Relaxed structures: amorphous Ca67Zr20Mg13

A learned potential made each cell by melting and quenching, and DFT then relaxed it at 0 K.

A cell of the glass, with its volume free (67 Ca, 13 Mg and 20 Zr atoms), relaxed in r2SCAN:
100
Lattice="15.3971 0 0 0 15.3971 0 0 0 15.3971" pbc="T T T"
Ca 13.286 13.502 0.114
Ca 1.323 15.228 0.161
Zr 8.913 5.659 0.555
Mg 8.149 2.015 0.651
Zr 13.369 1.561 0.785
Zr 11.98 6.426 0.843
Ca 0.594 7.765 0.846
Ca 6.854 14.242 1.073
Zr 10.949 3.441 1.273
Zr 13.986 4.417 1.333
Mg 9.76 8.526 1.287
Ca 7.008 10.491 1.253
Ca 4.543 2.104 1.827
Zr 6.724 7.052 1.861
Ca 3.505 5.701 2.12
Ca 0.648 11.514 2.201
Ca 10.596 15.331 2.229
Zr 7.151 4.142 2.685
Ca 13.211 8.629 2.898
Ca 0.944 2.643 2.96
Ca 4.105 9.397 3.031
Ca 10.293 11.255 3.192
Ca 3.508 14.37 3.175
Zr 12.713 2.407 3.454
Zr 12.243 5.385 3.617
Mg 15.372 5.979 3.622
Zr 9.258 6.224 3.581
Ca 14.354 14.737 3.578
Zr 9.844 3.14 3.994
Ca 7.392 0.756 4.216
Mg 7.699 8.957 4.174
Ca 6.549 12.357 4.534
Zr 6.143 6.222 4.64
Ca 1.088 8.863 4.975
Mg 10.897 8.274 5.246
Ca 13.389 11.078 5.416
Ca 4.716 2.902 5.467
Ca 2.596 5.768 5.646
Zr 7.946 4.153 5.69
Ca 2.37 12.222 5.746
Ca 10.405 13.861 5.927
Ca 14.446 3.807 5.984
Ca 1.657 0.827 6.081
Zr 10.784 5.286 6.099
Mg 4.795 14.905 6.364
Zr 8.254 6.932 6.609
Ca 4.9 8.862 6.623
Ca 11.376 1.847 6.732
Ca 9.002 10.473 6.861
Ca 13.876 7.301 6.968
Ca 14.272 13.981 7.224
Ca 7.821 0.591 8.014
Ca 5.575 12.178 8.11
Ca 5.605 5.362 8.365
Ca 1.905 3.622 8.458
Ca 0.471 10.538 8.493
Mg 12.63 4.496 8.665
Mg 4.571 1.647 8.751
Ca 9.239 4.211 8.84
Ca 12.098 11.205 8.934
Ca 2.385 14.111 8.932
Ca 10.699 7.534 8.987
Ca 2.169 7.317 9.098
Mg 11.547 14.611 9.066
Ca 14.306 1.467 9.22
Ca 7.161 9.04 9.684
Ca 8.776 12.796 9.972
Ca 14.853 13.247 10.916
Ca 3.381 10.672 11.009
Ca 5.377 14.362 11.007
Ca 10.934 1.872 11.084
Ca 13.761 8.427 11.14
Ca 14.98 4.649 11.171
Ca 6.842 2.515 11.264
Ca 2.138 1.322 11.387
Mg 11.671 5.222 11.379
Mg 4.897 7.568 11.531
Ca 3.729 4.513 11.598
Ca 8.053 6.07 11.736
Ca 10.121 9.669 12.028
Ca 11.606 13.48 12.255
Mg 2.387 13.645 12.571
Ca 1.577 7.382 12.732
Ca 6.661 11.285 12.894
Ca 14.227 1.03 12.96
Ca 8.395 15.24 13.196
Zr 9.502 3.562 13.743
Zr 10.738 6.634 13.696
Ca 0.554 10.875 13.686
Zr 13.798 6.499 13.933
Ca 4.691 0.846 14.01
Zr 12.514 3.929 14.096
Mg 7.842 8.164 14.26
Zr 11.162 1.186 14.451
Ca 1.26 3.817 14.602
Ca 5.971 4.714 14.606
Ca 4.405 8.476 14.722
Ca 12.627 9.614 14.794
Ca 9.726 12.157 15.005
Ca 3.832 12.291 15.31

A cell of the glass, with its volume free (67 Ca, 13 Mg and 20 Zr atoms), relaxed in r2SCAN:
100
Lattice="15.4161 0 0 0 15.4161 0 0 0 15.4161" pbc="T T T"
Mg 5.073 0.598 0.106
Ca 13.792 11.714 0.092
Ca 4.358 3.928 0.702
Zr 7.667 2.324 0.835
Zr 9.061 12.987 0.812
Ca 13.294 7.818 1.01
Mg 4.001 10.862 1.212
Ca 13.665 0.127 1.259
Zr 10.067 0.471 1.432
Ca 1.824 0.993 1.42
Ca 0.946 5.44 1.357
Ca 7.647 5.681 1.406
Ca 12.674 4.05 1.753
Ca 10.196 10.079 2.035
Ca 4.537 7.517 2.107
Zr 7.154 15.031 2.153
Zr 4.211 13.882 2.295
Zr 6.511 12.039 2.515
Zr 9.635 3.107 2.846
Ca 0.81 12.79 3.014
Ca 1.367 8.976 3.058
Zr 4.667 1.293 3.174
Ca 11.781 13.384 3.459
Zr 6.79 3.129 3.558
Ca 10.249 6.638 3.805
Mg 11.95 1.414 3.928
Ca 0.164 2.762 3.958
Zr 8.652 12.89 3.999
Ca 7.277 9.277 4.092
Ca 13.348 9.996 4.116
Zr 8.747 0.616 4.534
Ca 3.537 4.277 4.46
Mg 6.878 5.997 4.658
Ca 3.987 11.372 4.727
Zr 2.917 15.258 4.669
Ca 14.593 6.307 4.798
Zr 5.899 14.141 4.826
Mg 11.839 4.112 5.166
Ca 14.538 15.177 5.326
Mg 10.12 10.468 5.528
Zr 8.733 3.488 5.664
Zr 6 1.565 5.993
Ca 4.305 7.908 6.075
Zr 9.955 13.364 6.5
Zr 7.301 11.846 6.574
Ca 0.878 9.446 6.744
Ca 11.847 7.765 6.83
Ca 1.623 13.121 6.888
Ca 13.125 12.06 7.14
Ca 11.033 1.102 7.166
Ca 2.386 1.736 7.332
Ca 14.154 3.127 7.348
Zr 7.74 14.98 7.285
Ca 5.814 4.688 7.467
Ca 7.972 8.012 7.556
Mg 4.758 14.139 7.58
Ca 1.768 5.645 7.743
Mg 8.146 2.505 8.45
Ca 10.676 4.707 8.375
Ca 4.383 10.822 8.595
Ca 10.094 10.829 8.954
Ca 14.277 14.924 9.129
Ca 13.829 9.175 9.264
Mg 0.486 11.608 9.537
Mg 10.776 14.11 9.48
Ca 5.333 1.356 9.587
Mg 5.049 7.527 9.594
Ca 7.272 12.95 9.849
Ca 14.207 5.716 10.006
Ca 2.47 14.148 10.486
Ca 0.64 2.534 10.569
Ca 7.756 5.368 10.609
Ca 1.948 8.504 10.645
Ca 3.835 4.574 10.671
Ca 10.898 7.657 10.75
Ca 12.312 2.179 11.028
Ca 8.789 0.751 11.195
Ca 7.465 9.309 11.335
Ca 12.9 12.079 11.261
Mg 0.776 11.464 12.482
Ca 5.458 14.648 12.498
Ca 4.359 10.954 12.596
Ca 14.129 8.811 12.797
Ca 14.976 14.746 12.908
Mg 8.294 12.584 13.023
Ca 1.229 5.623 13.076
Ca 6.505 3.058 13.159
Ca 2.841 1.768 13.251
Ca 12.724 5.543 13.37
Ca 5.06 6.94 13.441
Ca 10.655 10.233 13.664
Ca 11.225 14.431 13.717
Ca 9.21 6.651 13.944
Ca 14.676 2.69 14.285
Ca 10.332 2.828 14.371
Zr 8.032 15.373 14.636
Ca 1.807 9.038 14.828
Ca 2.419 13.332 14.777
Ca 7.093 9.705 15.346
Zr 6.183 13.021 15.271

A cell of the glass, with its volume free (67 Ca, 13 Mg and 20 Zr atoms), relaxed in r2SCAN:
100
Lattice="15.3844 0 0 0 15.3844 0 0 0 15.3844" pbc="T T T"
Ca 5.51 0.132 0.057
Ca 8.804 5.423 0.314
Mg 8.76 14.45 0.587
Ca 12.203 4.269 0.785
Ca 6.891 11.879 1.28
Zr 13.708 7.114 1.358
Ca 0.452 4.268 1.462
Ca 5.253 7.223 1.54
Ca 11.724 13.88 1.494
Zr 12.335 9.837 1.668
Ca 0.415 10.272 1.652
Zr 9.417 9.559 1.788
Ca 2.584 1.466 2.062
Ca 9.922 1.741 2.313
Ca 15.3 13.923 2.395
Ca 6.666 3.436 2.47
Zr 11.045 7.138 2.743
Ca 3.771 13.363 2.929
Mg 3.657 4.772 3.316
Mg 8.059 6.527 3.327
Ca 13.349 1.844 3.437
Ca 3.943 9.884 3.523
Ca 1.351 7.096 3.597
Ca 7.212 15.052 3.604
Zr 7.351 9.412 3.749
Zr 9.482 12.065 3.658
Zr 13.371 5.474 3.95
Zr 12.649 11.738 3.863
Zr 13.535 8.53 4.07
Mg 10.202 4.468 4.262
Mg 10.677 14.745 4.587
Zr 10.673 9.474 4.718
Zr 5.464 7.133 4.964
Mg 6.457 12.147 4.986
Ca 4.717 2.258 5.238
Ca 0.767 3.221 5.309
Ca 0.492 11.333 5.409
Ca 13.652 14.45 5.564
Ca 1.952 14.981 5.611
Mg 7.199 4.728 5.747
Zr 11.596 6.716 5.837
Zr 8.5 7.705 6.145
Ca 8.992 1.858 6.267
Mg 3.795 11.814 6.346
Zr 11.29 12.053 6.321
Zr 6.023 9.396 6.609
Mg 8.603 13.815 6.646
Zr 8.745 10.829 6.717
Ca 14.904 6.783 6.833
Ca 2.632 8.644 6.819
Mg 13.327 9.777 6.904
Ca 12.508 3.41 7.046
Ca 3.313 5.084 7.009
Ca 5.382 14.713 7.097
Zr 10.679 8.84 7.902
Zr 6.318 11.842 8.21
Mg 13.895 12.601 8.268
Ca 14.995 0.651 8.363
Ca 11.408 15.074 8.47
Ca 9.542 5.599 8.575
Ca 6.377 3.014 8.656
Ca 5.857 6.736 8.728
Ca 1.981 12.957 8.808
Mg 0.306 10.035 8.862
Zr 7.845 9.292 8.967
Ca 3.101 1.368 9.061
Ca 0.348 4.052 9.343
Ca 4.096 10.007 9.699
Ca 9.873 11.876 9.654
Ca 12.961 6.794 9.811
Ca 7.677 14.745 9.878
Ca 9.67 2.452 10.427
Ca 1.328 7.42 10.594
Ca 12.999 10.589 10.779
Ca 3.637 4.555 11.076
Ca 13.182 2.237 11.316
Ca 14.918 14.076 11.479
Ca 9.887 8.405 11.645
Ca 4.324 13.722 11.604
Ca 6.916 11.095 11.87
Ca 5.908 1.75 12.144
Ca 7.496 5.275 12.086
Ca 1.375 10.745 12.252
Ca 11.128 14.473 12.476
Ca 4.684 7.768 12.574
Ca 1.864 1.614 12.741
Ca 11.325 5.261 12.826
Ca 15.23 4.836 13.196
Mg 7.663 14.123 13.181
Ca 13.891 8.341 13.549
Ca 9.264 1.941 14.11
Ca 10.099 11.384 14.329
Ca 13.826 12.07 14.463
Ca 7.554 8.581 14.616
Ca 1.95 13.821 14.736
Ca 13.963 0.973 14.877
Ca 4.233 4.177 14.87
Ca 4.018 10.682 14.927
Ca 1.879 7.407 15.023
Zr 11.013 8.077 15.168

A cell of the glass, with its volume free (67 Ca, 13 Mg and 20 Zr atoms), relaxed in r2SCAN:
100
Lattice="15.4032 0 0 0 15.4032 0 0 0 15.4032" pbc="T T T"
Ca 8.83 3.934 0.09
Ca 14.518 5.601 0.084
Ca 5.256 8.506 0.06
Ca 2.247 2.475 0.241
Ca 13.399 9.571 0.223
Ca 9.852 0.617 0.323
Ca 5.223 4.691 0.417
Ca 9.201 10.658 0.468
Ca 8.605 7.284 1.129
Ca 15.054 12.756 1.749
Ca 12.388 2.997 2.025
Ca 2.342 7.052 2.032
Ca 3.156 11.191 2.327
Ca 8.158 13.671 2.695
Ca 12.317 7.079 2.869
Ca 4.392 14.807 2.928
Ca 6.854 2.297 3.033
Mg 3.719 3.271 3.141
Ca 12.247 14.822 3.087
Ca 6.6 10.192 3.19
Ca 0.427 4.257 3.314
Ca 11.547 11.121 3.314
Ca 0.555 0.681 3.361
Ca 6.061 6.258 3.737
Ca 9.588 4.649 3.837
Ca 15.22 9.858 3.752
Ca 9.282 8.488 4.763
Ca 9.752 1.07 4.942
Mg 12.91 4.442 5.028
Ca 1.7 13.084 5.163
Ca 3.442 8.764 5.261
Zr 3.39 5.229 5.479
Mg 13.321 1.625 5.57
Ca 14.975 6.961 5.739
Ca 3.381 1.58 5.994
Ca 5.125 12.083 5.973
Ca 13.562 13.125 6.005
Ca 6.649 15.39 6.396
Zr 6.107 3.629 6.457
Ca 9.248 12.151 6.464
Zr 8.314 5.689 6.746
Zr 11.196 6.447 6.672
Ca 0.577 3.688 6.873
Mg 6.815 9.399 6.903
Mg 0.33 0.284 7.012
Zr 10.729 3.524 6.971
Ca 12.508 9.668 6.956
Zr 5.355 6.662 7.388
Ca 1.084 10.319 7.653
Ca 11.553 0.139 7.894
Zr 2.192 6.684 7.874
Zr 3.772 4.234 8.22
Zr 9.344 8.149 8.207
Zr 8.474 2.576 8.283
Zr 13.087 4.854 8.283
Ca 3.248 14.256 8.513
Mg 4.135 9.207 8.761
Zr 5.672 1.96 9.033
Zr 14.775 7.28 9.104
Mg 11.656 12.362 9.203
Zr 6.926 4.869 9.292
Mg 2.178 1.884 9.435
Zr 10.163 5.387 9.449
Ca 14.911 13.668 9.443
Ca 8.436 14.631 9.519
Zr 12.04 7.623 9.552
Ca 6.1 11.668 9.7
Ca 14.287 1.988 9.786
Zr 6.862 7.989 9.827
Mg 9.196 10.718 9.809
Mg 11.148 2.652 10.053
Zr 0.939 5.063 10.056
Zr 4.394 6.397 10.253
Ca 14.198 10.324 10.373
Mg 1.846 8.324 10.627
Zr 13.259 5.252 11.017
Mg 9.533 7.773 11.248
Ca 2.598 11.682 11.319
Ca 5.131 14.857 11.68
Ca 8.132 2.275 11.826
Ca 11.942 14.883 11.807
Ca 4.118 3.191 11.935
Mg 4.539 8.969 11.992
Ca 1.436 0.103 12.058
Ca 11.284 10.568 12.436
Ca 14.656 7.698 12.562
Ca 6.983 6.086 12.739
Ca 0.189 3.462 12.799
Ca 7.577 9.848 12.77
Ca 8.575 13.505 13.118
Ca 14.747 12.497 13.248
Ca 11.862 3.045 13.368
Ca 2.644 6.308 13.435
Ca 11.213 6.747 13.821
Ca 1.789 9.876 14.532
Ca 5.548 12.212 14.898
Ca 5.948 0.894 15.017
Ca 14.243 0.579 15.099
Ca 2.426 14.053 15.166
Ca 11.763 13.057 15.294

A cell of the glass, with its volume free (67 Ca, 13 Mg and 20 Zr atoms), relaxed in r2SCAN:
100
Lattice="15.4179 0 0 0 15.4179 0 0 0 15.4179" pbc="T T T"
Zr 1.985 4.118 0.416
Mg 15.386 8.324 0.544
Mg 8.273 13.525 0.846
Ca 6.466 7.543 0.926
Ca 12.052 7.396 1.299
Ca 13.107 11.161 1.433
Ca 15.384 14.208 1.37
Ca 12.151 3.285 1.594
Zr 15.303 2.059 1.739
Zr 2.743 1.497 1.789
Ca 11.467 14.452 1.753
Ca 5.603 15.124 1.947
Ca 9.067 5.236 2.059
Mg 14.896 5.464 2.064
Ca 9.198 10.077 2.148
Ca 5.148 4.062 2.225
Ca 8.55 1.475 2.318
Ca 1.576 10.903 2.264
Ca 2.635 7.102 2.596
Ca 5.366 11.137 2.701
Mg 2.875 13.901 3.449
Mg 1.976 3.897 3.644
Zr 13.58 0.762 3.661
Ca 14.303 8.695 3.853
Ca 8.404 13.361 4.078
Mg 12.429 5.576 4.279
Zr 1.081 1.029 4.371
Zr 14.585 3.389 4.669
Ca 5.896 7.68 4.737
Ca 10.83 2.514 4.879
Ca 9.609 7.266 4.895
Ca 4.38 1.467 5.005
Ca 15.203 12.983 5.037
Ca 7.194 4.126 5.345
Mg 7.765 10.326 5.435
Ca 2.747 9.73 5.541
Ca 11.398 10.479 5.539
Ca 11.648 14.188 5.566
Ca 0.355 6.342 5.819
Ca 5.07 13.114 5.945
Ca 3.529 5.17 6.325
Zr 14.434 0.793 6.377
Ca 7.812 0.602 6.731
Zr 1.061 2.878 7.033
Zr 12.981 3.323 7.191
Ca 12.516 6.858 7.514
Ca 14.706 9.886 7.531
Ca 8.969 12.407 7.791
Ca 2.124 15.387 7.754
Ca 9.681 4.453 8.045
Ca 9.105 8.439 8.311
Ca 5.68 10.135 8.251
Ca 11.121 0.901 8.427
Ca 2.217 12.028 8.531
Ca 4.862 2.444 8.558
Ca 6.049 6.258 8.589
Zr 15.086 4.874 8.72
Ca 13.728 13.58 8.884
Ca 2.426 8.312 9.13
Zr 14.419 1.777 9.186
Ca 5.908 13.974 9.612
Mg 2.639 5.219 10.011
Ca 11.823 10.574 9.97
Zr 1.579 2.477 10.14
Zr 12.501 3.83 10.091
Mg 14.776 7.744 10.285
Ca 8.327 1.882 10.831
Mg 15.391 10.857 10.816
Ca 11.823 6.945 11.127
Ca 9.774 13.794 11.066
Ca 8.092 10.404 11.247
Ca 8.551 5.666 11.335
Mg 11.967 0.896 11.544
Zr 15.108 4.757 11.477
Ca 0.915 14.387 11.478
Ca 5.216 4.002 11.76
Ca 3.838 11.438 11.816
Ca 3.885 0.654 11.919
Ca 5.426 7.821 12.117
Zr 14.669 1.915 12.188
Zr 2.151 3.482 12.836
Ca 1.545 7.094 12.991
Ca 13.265 13.603 13.155
Ca 13.173 9.546 13.307
Ca 11.5 3.904 13.41
Ca 6.761 14.819 13.559
Mg 13.732 6.456 13.969
Ca 9.481 7.952 14.1
Ca 0.714 11.319 14.094
Ca 10.252 11.806 14.231
Ca 10.103 0.543 14.265
Zr 1.171 1.226 14.516
Ca 7.533 3.606 14.526
Zr 14.758 3.661 14.533
Mg 4.37 5.541 14.577
Ca 6.599 11.109 14.585
Zr 13.497 1.067 14.92
Zr 4.16 2.231 14.908
Ca 3.51 9.207 15.132
Ca 3.363 13.663 15.11

A cell of the glass, with its volume free (67 Ca, 13 Mg and 20 Zr atoms), relaxed in r2SCAN:
100
Lattice="15.4119 0 0 0 15.4119 0 0 0 15.4119" pbc="T T T"
Ca 14.015 6.474 0.318
Zr 2.503 13.688 0.329
Ca 5.13 5.821 0.682
Ca 11.588 10.418 0.65
Zr 1.82 1.14 0.919
Zr 5.393 12.913 0.883
Ca 4.737 9.511 0.953
Ca 0.443 10.643 1.098
Mg 8.501 4.747 1.208
Zr 5.995 1.933 1.259
Ca 10.663 14.315 1.386
Ca 12.045 3.102 1.472
Zr 8.792 1.63 1.565
Zr 7.203 14.57 2.131
Zr 0.185 3.438 2.152
Ca 10.815 6.901 2.251
Zr 14.424 0.817 2.433
Zr 3.385 3.276 2.391
Ca 7.884 10.905 2.41
Ca 1.732 6.931 2.586
Zr 3.03 12.047 2.693
Zr 4.115 15.253 2.829
Zr 1.013 14.067 2.85
Mg 6.426 4.072 3.365
Ca 13.862 8.747 3.432
Ca 13.203 12.663 3.364
Ca 7.375 7.35 3.654
Zr 1.652 1.368 3.934
Zr 5.428 12.631 4.023
Zr 6.995 1.187 4.115
Ca 9.627 3.697 4.171
Ca 4.245 9.267 4.395
Ca 13.459 5.361 4.578
Mg 4.286 5.726 4.573
Ca 10.583 10.001 4.644
Ca 11.597 0.603 4.663
Mg 1.529 4.297 4.891
Ca 8.776 13.64 5.005
Zr 4.443 2.342 5.082
Ca 0.654 11.178 5.064
Mg 14.409 2.384 5.223
Zr 2.709 13.951 5.273
Mg 15.037 14.697 5.462
Zr 5.352 14.938 5.878
Ca 10.03 6.595 6.356
Ca 7.307 10.746 6.368
Ca 1.473 7.656 6.466
Ca 7.066 3.949 6.83
Mg 1.826 1.732 6.935
Ca 12.015 12.828 6.899
Ca 13.218 8.892 7.045
Ca 3.693 11.3 7.226
Ca 5.854 7.362 7.414
Ca 11.447 3.12 7.468
Ca 8.231 0.609 7.582
Ca 3.328 4.536 7.611
Ca 15.004 4.692 8.097
Ca 14.319 0.738 8.194
Mg 4.918 1.608 8.243
Ca 15.379 12.225 8.478
Ca 9.792 9.294 8.661
Ca 2.612 14.619 8.755
Mg 9.11 12.497 9.057
Ca 6.013 13.503 9.099
Ca 11.914 6.266 9.825
Ca 11.056 15.113 9.828
Ca 6.203 9.935 9.868
Ca 2.955 7.226 10.143
Ca 15.042 8.632 10.156
Ca 12.281 11.334 10.249
Ca 1.702 2.463 10.53
Ca 9.04 2.99 10.498
Ca 5.433 4.535 10.609
Ca 2.745 11.005 10.901
Ca 12.91 2.821 11.02
Ca 8.356 6.801 11.167
Ca 14.301 14.65 11.486
Ca 5.735 0.878 11.553
Mg 8.493 14.241 11.798
Ca 15.195 5.478 12.177
Ca 8.873 10.639 12.168
Ca 2.287 14.608 12.596
Ca 5.296 8.328 12.944
Ca 12.139 8.536 12.862
Ca 15.025 11.209 12.932
Ca 5.634 12.64 12.924
Ca 11.378 12.968 13.327
Ca 10.676 1.155 13.701
Ca 10.95 5.051 13.725
Ca 3.625 3.089 13.837
Ca 7.439 3.397 13.875
Ca 1.734 8.036 13.902
Ca 14.738 2.324 14.288
Mg 2.978 11.163 14.266
Zr 7.462 15.342 14.675
Zr 4.529 0.041 14.951
Mg 8.409 12.423 14.989
Ca 8.437 8.091 15.076
Ca 14.419 14.036 15.317
Mg 1.602 4.897 15.357
